Relaxed structures from a DFT study of an ordered alloy with Ca on 1 of 8 Al sites in AlN (P63mc); wurtzite structure, neutral Al7CaN8 cell of symmetry Cm, in shear on (10-10) along [-12-10]

They can include metastable forms, forms that only their symmetry keeps from distorting, and reference structures, such as a clean host or a free molecule. Many lattices were held, and may come from another functional.

The crystal with its guest (Al7CaN8, net moment 1 μB), relaxed in r2SCAN with the lattice free:
{"group": "Cm", "cell": {"a": 11.034, "b": 6.34, "c": 5.1, "beta": 90.81}, "sites": [["Al", "2a", 0.1615, 0.5, 0.4937], ["Al", "2a", 0.1665, 0, 0.507], ["Al", "2a", 0.3222, 0.5, 0.0009], ["Al", "4b", 0.0853, 0.2381, 0.9981], ["Al", "4b", 0.4178, 0.2605, 0.496], ["Ca", "2a", 0.3464, 0, 0.988], ["N", "2a", 0.1568, 0, 0.8716], ["N", "2a", 0.1579, 0.5, 0.8751], ["N", "2a", 0.3262, 0.5, 0.3703], ["N", "2a", 0.3372, 0, 0.4467], ["N", "4b", 0.0821, 0.2482, 0.3726], ["N", "4b", 0.4266, 0.3017, 0.8611]]}

The crystal with its guest (7 Al, 1 Ca and 8 N atoms, net moment 1 μB), relaxed in r2SCAN with its shear strain held at 1.4% and its other strains free:
16
Lattice="0.0014 5.1 0 -3.0919 -0.078 5.5181 3.2463 -0.078 5.5181" pbc="T T T"
Al -0.038 2.502 1.849
N -0.299 4.365 1.946
N 0.046 1.848 3.663
Al -0.022 5.038 3.698
Al 1.646 2.454 4.539
N -1.533 4.382 4.486
N 1.64 4.399 4.501
Al -1.523 2.521 4.594
Al 1.68 -0.085 6.313
N 1.684 1.799 6.357
N -1.483 2.187 6.477
Ca -1.479 4.946 6.578
Al 0.171 2.426 7.368
N 0.432 4.285 7.467
N 0.145 1.771 9.181
Al 0.205 4.96 9.214

The crystal with its guest (7 Al, 1 Ca and 8 N atoms, net moment 1 μB), relaxed in r2SCAN with its shear strain held at 3.5% and its other strains free:
16
Lattice="0.0032 5.0987 0 -2.9727 -0.0757 5.5247 3.3587 -0.0757 5.5247" pbc="T T T"
Al 0.002 2.501 1.851
N -0.257 4.367 1.949
N 0.129 1.849 3.666
Al 0.057 5.038 3.704
Al 1.735 2.455 4.547
N -1.455 4.382 4.49
N 1.718 4.4 4.512
Al -1.432 2.522 4.599
Al 1.82 -0.083 6.323
N 1.829 1.801 6.365
N -1.331 2.189 6.481
Ca -1.322 4.946 6.578
Al 0.326 2.429 7.379
N 0.585 4.286 7.48
N 0.343 1.775 9.191
Al 0.396 4.962 9.222

The crystal with its guest (7 Al, 1 Ca and 8 N atoms, net moment 1 μB), relaxed in r2SCAN with its shear strain held at 7% and its other strains free:
16
Lattice="0.0035 5.0936 0 -2.7673 -0.0683 5.548 3.5395 -0.0683 5.548" pbc="T T T"
Al 0.07 2.499 1.86
N -0.183 4.37 1.96
N 0.268 1.852 3.676
Al 0.188 5.039 3.717
N -1.326 4.383 4.502
Al -1.278 2.523 4.616
Al 1.876 2.458 4.576
N 1.84 4.403 4.552
Al 2.051 -0.077 6.358
N 2.067 1.808 6.393
N -1.075 2.198 6.497
Ca -1.055 4.947 6.578
Al 0.581 2.439 7.416
N 0.833 4.291 7.525
N 0.669 1.787 9.226
Al 0.706 4.97 9.257

The crystal with its guest (7 Al, 1 Ca and 8 N atoms, net moment 1 μB), relaxed in r2SCAN with its shear strain held at 10.5% and its other strains free:
16
Lattice="-0.0006 5.085 0 -2.5544 -0.0573 5.5822 3.7129 -0.0573 5.5822" pbc="T T T"
Al 0.14 2.496 1.873
N -0.104 4.372 1.975
N 0.403 1.857 3.69
Al 0.315 5.038 3.731
N -1.199 4.383 4.521
Al -1.125 2.526 4.641
Al 2.009 2.463 4.618
N 1.95 4.407 4.613
Al 2.283 -0.066 6.411
N 2.3 1.82 6.434
N -0.816 2.21 6.519
Ca -0.781 4.945 6.574
Al 0.833 2.449 7.471
N 1.075 4.298 7.591
N 0.99 1.802 9.28
Al 1.006 4.98 9.313

The crystal with its guest (7 Al, 1 Ca and 8 N atoms, net moment 1 μB), relaxed in r2SCAN with its shear strain held at 14% and its other strains free:
16
Lattice="-0.0085 5.0728 0 -2.3355 -0.0423 5.6208 3.8804 -0.0423 5.6208" pbc="T T T"
Al 0.211 2.494 1.888
N -0.021 4.374 1.991
N 0.536 1.863 3.704
Al 0.434 5.035 3.74
N -1.077 4.383 4.547
Al -0.976 2.528 4.669
Al 2.132 2.471 4.67
N 2.047 4.413 4.686
N 2.532 1.835 6.481
N -0.552 2.225 6.541
Al 2.51 5.021 6.471
Ca -0.496 4.939 6.563
Al 1.084 2.461 7.534
N 1.315 4.308 7.668
N 1.304 1.824 9.34
Al 1.297 4.994 9.38

The crystal with its guest (7 Al, 1 Ca and 8 N atoms, net moment 1 μB), relaxed in r2SCAN with its shear strain held at 17.5% and its other strains free:
16
Lattice="-0.0161 5.0575 0 -2.1119 -0.0273 5.6577 4.0432 -0.0273 5.6577" pbc="T T T"
Al 0.285 2.491 1.9
N 0.066 4.373 2.005
N 0.662 1.87 3.712
Al 0.547 5.03 3.745
N -0.957 4.383 4.583
Al -0.828 2.528 4.699
Al 2.245 2.476 4.721
N 2.138 4.418 4.758
N 2.765 1.85 6.522
Ca -0.201 4.926 6.547
Al 2.745 5.02 6.525
N -0.279 2.239 6.559
Al 1.338 2.47 7.598
N 1.56 4.317 7.743
N 1.615 1.844 9.398
Al 1.584 5.005 9.446

The crystal with its guest (7 Al, 1 Ca and 8 N atoms, net moment 1 μB), relaxed in r2SCAN with its shear strain held at 24.5% and its other strains free:
16
Lattice="-0.0205 4.9976 0 -1.6215 -0.031 5.6831 4.3252 -0.031 5.6831" pbc="T T T"
Al 0.531 2.463 1.988
N 0.315 4.327 2.119
N 0.732 1.853 3.782
Al 0.614 4.97 3.819
Al 2.305 2.441 4.731
N 2.213 4.374 4.739
Al -0.731 2.455 4.868
N -0.926 4.393 4.863
N 3.422 1.844 6.429
Al 3.503 4.894 6.36
N 0.405 2.227 6.578
Ca 0.518 4.828 6.563
Al 2.003 2.424 7.582
N 2.311 4.265 7.706
N 2.122 1.821 9.352
Al 2.076 4.944 9.391

The crystal with its guest (7 Al, 1 Ca and 8 N atoms, net moment 1 μB), relaxed in r2SCAN with its shear strain held at 22.75% and its other strains free:
16
Lattice="-0.0189 5.0287 0 -1.7673 -0.0308 5.6971 4.2779 -0.0308 5.6971" pbc="T T T"
Al 0.414 2.474 1.93
N 0.198 4.352 2.055
N 0.82 1.861 3.729
Al 0.679 4.999 3.774
N -0.815 4.374 4.698
Al -0.637 2.505 4.761
Al 2.388 2.458 4.77
N 2.266 4.4 4.814
N 3.156 1.839 6.534
Al 3.164 4.972 6.525
N 0.16 2.23 6.576
Ca 0.255 4.871 6.556
Al 1.755 2.441 7.649
N 2.001 4.286 7.796
N 2.067 1.832 9.434
Al 2.015 4.975 9.491

The crystal with its guest (7 Al, 1 Ca and 8 N atoms, net moment 1 μB), relaxed in r2SCAN with its shear strain held at 21.88% and its other strains free:
16
Lattice="-0.0191 5.0342 0 -1.8272 -0.0281 5.6931 4.2418 -0.0281 5.6931" pbc="T T T"
Al 0.388 2.477 1.921
N 0.172 4.357 2.041
N 0.803 1.865 3.723
Al 0.666 5.006 3.764
Al -0.66 2.511 4.746
N -0.827 4.375 4.666
Al 2.372 2.463 4.767
N 2.251 4.406 4.814
N 3.083 1.843 6.541
Ca 0.173 4.884 6.55
Al 3.079 4.985 6.541
N 0.079 2.233 6.573
Al 1.678 2.449 7.648
N 1.913 4.295 7.799
N 1.998 1.838 9.437
Al 1.948 4.984 9.494

The crystal with its guest (7 Al, 1 Ca and 8 N atoms, net moment 1 μB), relaxed in r2SCAN with its shear strain held at 21% and its other strains free:
16
Lattice="-0.0199 5.0394 0 -1.8853 -0.0265 5.6873 4.2029 -0.0265 5.6873" pbc="T T T"
Al 0.365 2.482 1.916
N 0.149 4.362 2.03
N 0.779 1.867 3.72
Al 0.645 5.012 3.757
N -0.85 4.376 4.643
Al -0.69 2.516 4.735
Al 2.35 2.467 4.761
N 2.229 4.41 4.809
N 3.014 1.847 6.542
Ca 0.096 4.894 6.546
Al 3.004 4.996 6.546
N 0.004 2.236 6.571
Al 1.605 2.456 7.642
N 1.834 4.302 7.793
N 1.923 1.841 9.434
Al 1.875 4.991 9.49

The crystal with its guest (Al7CaN8, net moment 1 μB), relaxed in PBEsol with the lattice free:
{"group": "Cm", "cell": {"a": 11.059, "b": 6.352, "c": 5.102, "beta": 90.8}, "sites": [["Al", "2a", 0.1616, 0.5, 0.4941], ["Al", "2a", 0.1665, 0, 0.5061], ["Al", "2a", 0.3222, 0.5, 0.0006], ["Al", "4b", 0.0851, 0.2389, 0.9981], ["Al", "4b", 0.418, 0.2606, 0.4955], ["Ca", "2a", 0.346, 0, 0.9874], ["N", "2a", 0.157, 0, 0.8721], ["N", "2a", 0.1579, 0.5, 0.8754], ["N", "2a", 0.3262, 0.5, 0.3711], ["N", "2a", 0.3372, 0, 0.445], ["N", "4b", 0.0823, 0.2483, 0.3733], ["N", "4b", 0.4265, 0.3003, 0.8616]]}

The crystal with its guest (7 Al, 1 Ca and 8 N atoms, net moment 1 μB), relaxed in PBEsol with its shear strain held at 1.4% and its other strains free:
16
Lattice="0.0023 5.1019 0 -3.0979 -0.0764 5.5302 3.2526 -0.0764 5.5302" pbc="T T T"
Al -0.039 2.502 1.855
N -0.29 4.37 1.949
N 0.047 1.853 3.673
Al -0.016 5.041 3.705
N -1.535 4.387 4.498
N 1.644 4.404 4.511
Al -1.526 2.518 4.604
Al 1.65 2.458 4.551
Al 1.684 -0.084 6.327
N 1.688 1.805 6.371
N -1.486 2.181 6.491
Ca -1.482 4.947 6.587
Al 0.172 2.427 7.386
N 0.424 4.292 7.48
N 0.146 1.777 9.203
Al 0.201 4.965 9.232

The crystal with its guest (7 Al, 1 Ca and 8 N atoms, net moment 1 μB), relaxed in PBEsol with its shear strain held at 3.5% and its other strains free:
16
Lattice="0.0041 5.1003 0 -2.9783 -0.0744 5.537 3.3652 -0.0744 5.537" pbc="T T T"
Al 0.002 2.501 1.858
N -0.249 4.372 1.953
N 0.131 1.854 3.677
Al 0.064 5.041 3.71
N -1.457 4.387 4.502
N 1.722 4.405 4.523
Al -1.435 2.519 4.609
Al 1.738 2.459 4.559
Al 1.825 -0.083 6.337
N 1.834 1.807 6.379
N -1.333 2.183 6.496
Ca -1.324 4.946 6.587
Al 0.327 2.429 7.397
N 0.576 4.292 7.493
N 0.344 1.781 9.213
Al 0.392 4.967 9.24

The crystal with its guest (7 Al, 1 Ca and 8 N atoms, net moment 1 μB), relaxed in PBEsol with its shear strain held at 7% and its other strains free:
16
Lattice="0.0051 5.0943 0 -2.772 -0.0665 5.5613 3.5459 -0.0665 5.5613" pbc="T T T"
Al 0.07 2.499 1.868
N -0.173 4.375 1.966
N 0.272 1.857 3.687
Al 0.198 5.04 3.722
N -1.327 4.387 4.513
Al -1.281 2.519 4.626
Al 1.879 2.462 4.59
N 1.844 4.407 4.566
Al 2.059 -0.076 6.376
N 2.074 1.815 6.409
N -1.076 2.192 6.511
Ca -1.056 4.945 6.584
Al 0.582 2.438 7.435
N 0.822 4.297 7.539
N 0.672 1.793 9.25
Al 0.703 4.974 9.277

The crystal with its guest (7 Al, 1 Ca and 8 N atoms, net moment 1 μB), relaxed in PBEsol with its shear strain held at 10.5% and its other strains free:
16
Lattice="0.0005 5.0839 0 -2.5579 -0.0525 5.5971 3.7189 -0.0525 5.5971" pbc="T T T"
Al 0.141 2.497 1.881
N -0.089 4.377 1.982
N 0.409 1.864 3.701
Al 0.327 5.039 3.734
N -1.201 4.387 4.528
Al 2.01 2.469 4.637
N 1.952 4.412 4.634
Al -1.129 2.521 4.651
Al 2.293 5.021 6.436
N 2.308 1.83 6.454
N -0.814 2.206 6.533
Ca -0.778 4.942 6.575
Al 0.832 2.451 7.493
N 1.06 4.308 7.61
N 0.992 1.814 9.307
Al 0.999 4.988 9.336

The crystal with its guest (7 Al, 1 Ca and 8 N atoms, net moment 1 μB), relaxed in PBEsol with its shear strain held at 14% and its other strains free:
16
Lattice="-0.0112 5.0685 0 -2.3372 -0.0304 5.6372 3.8856 -0.0304 5.6372" pbc="T T T"
Al 0.215 2.498 1.893
N 0.003 4.381 1.994
N 0.542 1.876 3.713
Al 0.448 5.039 3.734
N -1.084 4.389 4.543
Al -0.981 2.523 4.678
Al 2.126 2.481 4.697
N 2.039 4.424 4.721
N 2.537 1.855 6.507
N -0.547 2.225 6.549
Ca -0.485 4.932 6.549
Al 2.519 5.029 6.51
Al 1.079 2.471 7.563
N 1.289 4.329 7.698
N 1.302 1.847 9.375
Al 1.277 5.013 9.411

The crystal with its guest (7 Al, 1 Ca and 8 N atoms, net moment 1 μB), relaxed in PBEsol with its shear strain held at 17.5% and its other strains free:
16
Lattice="-0.0004 5.0521 0 -2.1328 0.0468 5.6377 4.0679 0.0468 5.6377" pbc="T T T"
Al 0.295 2.518 1.879
N 0.125 4.403 2.013
N 0.753 1.917 3.687
Al 0.743 5.076 3.672
N -0.858 4.395 4.358
Al -0.79 2.531 4.621
Al 2.295 2.54 4.774
N 2.21 4.482 4.846
Ca -0.245 4.99 6.391
N -0.316 2.308 6.468
N 2.749 1.95 6.578
Al 2.691 5.097 6.663
Al 1.274 2.6 7.6
N 1.347 4.46 7.754
N 1.639 1.971 9.412
Al 1.578 5.127 9.426

The crystal with its guest (7 Al, 1 Ca and 8 N atoms, net moment 1 μB), relaxed in PBEsol with its shear strain held at 15.75% and its other strains free:
16
Lattice="0.0046 5.0615 0 -2.2442 0.0434 5.621 3.9856 0.0434 5.621" pbc="T T T"
Al 0.262 2.523 1.879
N 0.088 4.408 2.016
N 0.683 1.916 3.692
Al 0.683 5.084 3.681
N -0.924 4.401 4.345
Al -0.868 2.538 4.608
Al 2.237 2.539 4.748
N 2.164 4.481 4.811
Ca -0.392 5.007 6.396
N -0.45 2.307 6.465
N 2.637 1.947 6.559
Al 2.583 5.102 6.633
Al 1.152 2.604 7.566
N 1.233 4.462 7.708
N 1.48 1.966 9.382
Al 1.427 5.129 9.385

The crystal with its guest (7 Al, 1 Ca and 8 N atoms, net moment 1 μB), relaxed in PBEsol with its shear strain held at 14.87% and its other strains free:
16
Lattice="0.0062 5.0649 0 -2.3002 0.0433 5.614 3.9443 0.0433 5.614" pbc="T T T"
Al 0.245 2.524 1.879
N 0.071 4.409 2.018
N 0.648 1.917 3.695
Al 0.651 5.089 3.685
N -0.96 4.404 4.337
Al -0.909 2.54 4.603
Al 2.208 2.541 4.737
N 2.14 4.482 4.797
Ca -0.465 5.014 6.397
N -0.518 2.309 6.464
N 2.581 1.948 6.551
Al 2.529 5.105 6.622
Al 1.091 2.606 7.551
N 1.174 4.465 7.69
N 1.399 1.967 9.369
Al 1.35 5.132 9.368

The crystal with its guest (7 Al, 1 Ca and 8 N atoms, net moment 1 μB), relaxed in PBEsol with its shear strain held at 14.44% and its other strains free:
16
Lattice="0.0082 5.0666 0 -2.3283 0.0429 5.6094 3.9248 0.0429 5.6094" pbc="T T T"
Al 0.237 2.525 1.879
N 0.064 4.409 2.019
N 0.631 1.918 3.695
Al 0.637 5.091 3.687
N -0.976 4.405 4.334
Al -0.929 2.54 4.6
Al 2.194 2.541 4.731
N 2.131 4.483 4.789
Ca -0.501 5.016 6.398
N 2.554 1.948 6.545
N -0.551 2.309 6.461
Al 2.503 5.107 6.616
Al 1.061 2.607 7.542
N 1.146 4.466 7.678
N 1.36 1.967 9.36
Al 1.314 5.133 9.357

The crystal with its guest (7 Al, 1 Ca and 8 N atoms, net moment 1 μB), relaxed in PBEsol with its shear strain held at 24.5% and its other strains free:
16
Lattice="0.0174 4.981 0 -1.6192 0.0341 5.6948 4.3278 0.0341 5.6948" pbc="T T T"
Al 0.393 2.47 1.76
N 0.224 4.343 1.927
Al 1.328 4.927 3.413
N 1.227 1.906 3.472
N -0.32 4.328 4.186
Al -0.298 2.48 4.519
Al 2.514 2.484 5.052
N 2.499 4.423 5.115
Ca 0.309 4.875 6.218
N 0.26 2.287 6.324
N 3.025 1.915 6.818
Al 2.975 5.011 6.898
Al 1.561 2.507 7.926
N 1.529 4.459 8.088
N 2.335 1.931 9.66
Al 2.307 5.033 9.679

The crystal with its guest (7 Al, 1 Ca and 8 N atoms, net moment 1 μB), relaxed in PBEsol with its shear strain held at 22.75% and its other strains free:
16
Lattice="0.0107 5.0194 0 -1.7831 0.0416 5.6776 4.2983 0.0416 5.6776" pbc="T T T"
Al 0.391 2.493 1.86
N 0.214 4.376 2.004
N 1.013 1.903 3.631
Al 1.043 5.019 3.603
N -0.56 4.361 4.336
Al -0.499 2.504 4.62
Al 2.482 2.513 4.879
N 2.406 4.458 4.969
Ca 0.164 4.938 6.343
N 0.097 2.299 6.437
N 3.053 1.935 6.658
Al 2.979 5.057 6.765
Al 1.609 2.573 7.724
N 1.62 4.452 7.901
N 2.148 1.955 9.51
Al 2.088 5.087 9.542

The crystal with its guest (7 Al, 1 Ca and 8 N atoms, net moment 1 μB), relaxed in PBEsol with its shear strain held at 21.88% and its other strains free:
16
Lattice="0.0056 5.0275 0 -1.8458 0.0424 5.6723 4.265 0.0424 5.6723" pbc="T T T"
Al 0.377 2.499 1.871
N 0.202 4.383 2.013
Al 0.964 5.036 3.633
N 0.955 1.907 3.653
N -0.631 4.371 4.361
Al -0.561 2.511 4.632
Al 2.451 2.519 4.85
N 2.365 4.464 4.938
Ca 0.099 4.949 6.366
N 0.027 2.301 6.454
N 3.015 1.938 6.633
Al 2.944 5.065 6.736
Al 1.567 2.579 7.693
N 1.599 4.449 7.863
N 2.059 1.958 9.485
Al 1.993 5.096 9.514

The crystal with its guest (7 Al, 1 Ca and 8 N atoms, net moment 1 μB), relaxed in PBEsol with its shear strain held at 20.22% and its other strains free:
16
Lattice="0.0011 5.0379 0 -1.9559 0.0446 5.6602 4.1917 0.0446 5.6602" pbc="T T T"
Al 0.346 2.507 1.877
N 0.174 4.392 2.015
N 0.872 1.912 3.671
Al 0.869 5.054 3.654
N -0.726 4.383 4.367
Al -0.653 2.521 4.632
Al 2.391 2.528 4.817
N 2.301 4.472 4.9
Ca -0.03 4.966 6.381
N -0.104 2.304 6.465
N 2.917 1.943 6.609
Al 2.852 5.079 6.705
Al 1.46 2.588 7.655
N 1.512 4.453 7.818
N 1.898 1.964 9.456
Al 1.83 5.109 9.479

The crystal with its guest (7 Al, 1 Ca and 8 N atoms, net moment 1 μB), relaxed in PBEsol with its shear strain held at 21% and its other strains free:
16
Lattice="0.0034 5.0332 0 -1.9046 0.0432 5.6661 4.2266 0.0432 5.6661" pbc="T T T"
Al 0.361 2.503 1.875
N 0.188 4.388 2.015
Al 0.911 5.046 3.647
N 0.91 1.909 3.664
N -0.684 4.378 4.367
Al -0.611 2.516 4.633
Al 2.42 2.524 4.831
N 2.331 4.468 4.916
Ca 0.031 4.958 6.376
N -0.043 2.302 6.461
N 2.965 1.94 6.62
Al 2.897 5.072 6.718
Al 1.512 2.583 7.671
N 1.556 4.45 7.838
N 1.973 1.96 9.469
Al 1.907 5.103 9.495

The crystal with its guest (Al7CaN8, net moment 1 μB), relaxed in RPBE with the lattice free:
{"group": "Cm", "cell": {"a": 11.197, "b": 6.423, "c": 5.174, "beta": 90.72}, "sites": [["Al", "2a", 0.1622, 0.5, 0.4933], ["Al", "2a", 0.166, 0, 0.5074], ["Al", "2a", 0.3235, 0.5, 0.0001], ["Al", "4b", 0.0849, 0.239, 0.9977], ["Al", "4b", 0.4181, 0.2601, 0.4967], ["Ca", "2a", 0.344, 0, 0.99], ["N", "2a", 0.1555, 0, 0.8712], ["N", "2a", 0.1592, 0.5, 0.8746], ["N", "2a", 0.327, 0.5, 0.3699], ["N", "2a", 0.3367, 0, 0.4467], ["N", "4b", 0.0824, 0.2487, 0.3724], ["N", "4b", 0.4267, 0.299, 0.8611]]}

The crystal with its guest (7 Al, 1 Ca and 8 N atoms, net moment 1 μB), relaxed in RPBE with its shear strain held at 1.4% and its other strains free:
16
Lattice="0.0025 5.1739 0 -3.1328 -0.07 5.5994 3.2894 -0.07 5.5994" pbc="T T T"
Al -0.036 2.545 1.88
N -0.286 4.431 1.975
N 0.05 1.88 3.72
Al -0.015 5.115 3.749
N -1.551 4.45 4.538
Al 1.67 2.495 4.614
N 1.663 4.468 4.582
Al -1.542 2.567 4.655
Al 1.702 -0.08 6.421
N 1.706 1.833 6.459
N -1.503 2.229 6.567
Ca -1.498 5.039 6.648
Al 0.171 2.477 7.48
N 0.421 4.36 7.577
N 0.145 1.81 9.319
Al 0.203 5.045 9.346

The crystal with its guest (7 Al, 1 Ca and 8 N atoms, net moment 1 μB), relaxed in RPBE with its shear strain held at 3.5% and its other strains free:
16
Lattice="0.0048 5.1726 0 -3.0122 -0.0683 5.6054 3.4039 -0.0683 5.6054" pbc="T T T"
Al 0.005 2.543 1.881
N -0.244 4.432 1.978
N 0.135 1.88 3.722
Al 0.067 5.116 3.753
N -1.471 4.451 4.541
Al 1.761 2.496 4.621
N 1.743 4.469 4.592
Al -1.449 2.567 4.659
Al 1.843 -0.079 6.431
N 1.854 1.835 6.466
N -1.349 2.231 6.571
Ca -1.339 5.039 6.647
Al 0.328 2.48 7.49
N 0.575 4.36 7.589
N 0.346 1.813 9.328
Al 0.398 5.046 9.353

The crystal with its guest (7 Al, 1 Ca and 8 N atoms, net moment 1 μB), relaxed in RPBE with its shear strain held at 7% and its other strains free:
16
Lattice="0.0075 5.1675 0 -2.8051 -0.0615 5.6267 3.5887 -0.0615 5.6267" pbc="T T T"
Al 0.075 2.541 1.89
N -0.168 4.435 1.989
N 0.278 1.882 3.732
Al 0.205 5.115 3.765
N -1.335 4.45 4.55
Al 1.908 2.499 4.648
N 1.872 4.47 4.631
Al -1.291 2.568 4.674
N 2.095 1.842 6.493
Al 2.084 5.095 6.466
N -1.091 2.239 6.585
Ca -1.069 5.039 6.645
Al 0.588 2.49 7.524
N 0.824 4.366 7.63
N 0.679 1.823 9.36
Al 0.717 5.052 9.385

The crystal with its guest (7 Al, 1 Ca and 8 N atoms, net moment 1 μB), relaxed in RPBE with its shear strain held at 10.5% and its other strains free:
16
Lattice="0.0067 5.1589 0 -2.5916 -0.0501 5.6579 3.767 -0.0501 5.6579" pbc="T T T"
Al 0.147 2.539 1.902
N -0.085 4.436 2.005
N 0.42 1.886 3.744
Al 0.341 5.115 3.776
N -1.202 4.449 4.562
Al 2.048 2.505 4.689
Al -1.134 2.569 4.695
N 1.992 4.474 4.69
N 2.333 1.854 6.532
Al 2.315 5.097 6.519
N -0.83 2.251 6.603
Ca -0.792 5.037 6.638
Al 0.844 2.503 7.575
N 1.065 4.376 7.691
N 1.008 1.841 9.41
Al 1.025 5.063 9.435

The crystal with its guest (7 Al, 1 Ca and 8 N atoms, net moment 1 μB), relaxed in RPBE with its shear strain held at 14% and its other strains free:
16
Lattice="0.0024 5.1468 0 -2.3728 -0.0345 5.6927 3.9403 -0.0345 5.6927" pbc="T T T"
Al 0.22 2.537 1.913
N 0.002 4.437 2.02
N 0.559 1.893 3.754
Al 0.476 5.114 3.781
N -1.07 4.448 4.574
Al 2.181 2.513 4.739
Al -0.978 2.569 4.718
N 2.1 4.48 4.761
N 2.568 1.869 6.578
N -0.566 2.266 6.618
Ca -0.507 5.031 6.621
Al 2.544 5.1 6.583
Al 1.097 2.519 7.634
N 1.299 4.39 7.765
N 1.331 1.863 9.466
Al 1.324 5.078 9.495

The crystal with its guest (7 Al, 1 Ca and 8 N atoms, net moment 1 μB), relaxed in RPBE with its shear strain held at 17.5% and its other strains free:
16
Lattice="0.0074 5.1315 0 -2.1644 0.0402 5.6986 4.1236 0.0402 5.6986" pbc="T T T"
Al 0.302 2.56 1.905
N 0.124 4.462 2.046
N 0.754 1.933 3.736
Al 0.744 5.152 3.727
N -0.868 4.457 4.414
Al -0.796 2.576 4.675
Al 2.344 2.57 4.813
N 2.258 4.536 4.881
N -0.33 2.345 6.549
Ca -0.254 5.082 6.483
N 2.787 1.963 6.644
Al 2.731 5.168 6.728
Al 1.308 2.643 7.674
N 1.387 4.515 7.824
N 1.667 1.981 9.507
Al 1.61 5.191 9.51

The crystal with its guest (7 Al, 1 Ca and 8 N atoms, net moment 1 μB), relaxed in RPBE with its shear strain held at 15.75% and its other strains free:
16
Lattice="-0.0011 5.1392 0 -2.2618 -0.0242 5.7103 4.0252 -0.0242 5.7103" pbc="T T T"
Al 0.257 2.537 1.918
N 0.048 4.438 2.026
N 0.629 1.898 3.757
Al 0.544 5.113 3.778
N -1.004 4.447 4.577
Al -0.9 2.568 4.729
Al 2.243 2.519 4.767
N 2.151 4.486 4.803
N 2.684 1.881 6.602
N -0.432 2.275 6.623
Ca -0.361 5.027 6.605
Al 2.657 5.103 6.62
Al 1.222 2.53 7.667
N 1.411 4.401 7.805
N 1.491 1.878 9.496
Al 1.469 5.089 9.528

The crystal with its guest (7 Al, 1 Ca and 8 N atoms, net moment 1 μB), relaxed in RPBE with its shear strain held at 16.63% and its other strains free:
16
Lattice="0.0088 5.1358 0 -2.2202 0.0376 5.6917 4.082 0.0376 5.6917" pbc="T T T"
Al 0.285 2.561 1.907
N 0.104 4.463 2.049
N 0.72 1.931 3.739
Al 0.711 5.155 3.733
N -0.903 4.457 4.41
Al -0.836 2.577 4.67
Al 2.315 2.57 4.801
N 2.234 4.536 4.865
N -0.398 2.344 6.549
Ca -0.331 5.089 6.488
N 2.731 1.962 6.635
Al 2.675 5.17 6.714
Al 1.246 2.643 7.658
N 1.33 4.514 7.804
N 1.586 1.978 9.492
Al 1.535 5.19 9.493

The crystal with its guest (7 Al, 1 Ca and 8 N atoms, net moment 1 μB), relaxed in RPBE with its shear strain held at 16.19% and its other strains free:
16
Lattice="0.0092 5.1376 0 -2.2489 0.0371 5.6859 4.0614 0.0371 5.6859" pbc="T T T"
Al 0.276 2.562 1.906
N 0.095 4.464 2.049
N 0.703 1.931 3.739
Al 0.697 5.157 3.732
N -0.92 4.458 4.401
Al -0.856 2.577 4.665
Al 2.3 2.57 4.795
N 2.222 4.536 4.856
N -0.433 2.345 6.545
Ca -0.369 5.093 6.486
N 2.702 1.961 6.629
Al 2.646 5.171 6.707
Al 1.214 2.644 7.648
N 1.296 4.515 7.791
N 1.545 1.978 9.483
Al 1.495 5.191 9.481

The crystal with its guest (7 Al, 1 Ca and 8 N atoms, net moment 1 μB), relaxed in RPBE with its shear strain held at 24.5% and its other strains free:
16
Lattice="0.0161 5.0946 0 -1.6997 0.0333 5.7564 4.4425 0.0333 5.7564" pbc="T T T"
Al 0.437 2.532 1.887
N 0.251 4.432 2.038
N 1.078 1.917 3.677
Al 1.09 5.093 3.655
N -0.507 4.418 4.419
Al -0.427 2.542 4.688
Al 2.598 2.546 4.946
N 2.517 4.512 5.034
Ca 0.305 5.01 6.438
N 0.222 2.33 6.521
N 3.216 1.946 6.743
Al 3.146 5.123 6.854
Al 1.783 2.609 7.832
N 1.798 4.498 8.01
N 2.342 1.962 9.635
Al 2.278 5.146 9.662

The crystal with its guest (7 Al, 1 Ca and 8 N atoms, net moment 1 μB), relaxed in RPBE with its shear strain held at 21% and its other strains free:
16
Lattice="0.0061 5.1152 0 -1.9364 0.0376 5.7298 4.2875 0.0376 5.7298" pbc="T T T"
Al 0.369 2.548 1.905
N 0.191 4.45 2.048
N 0.901 1.926 3.722
Al 0.887 5.129 3.71
N -0.713 4.441 4.437
Al -0.626 2.562 4.694
Al 2.469 2.561 4.865
N 2.372 4.526 4.947
Ca 0.03 5.049 6.475
N -0.057 2.339 6.551
N 3.011 1.956 6.683
Al 2.949 5.149 6.781
Al 1.557 2.628 7.742
N 1.615 4.503 7.907
N 1.999 1.974 9.564
Al 1.931 5.172 9.582
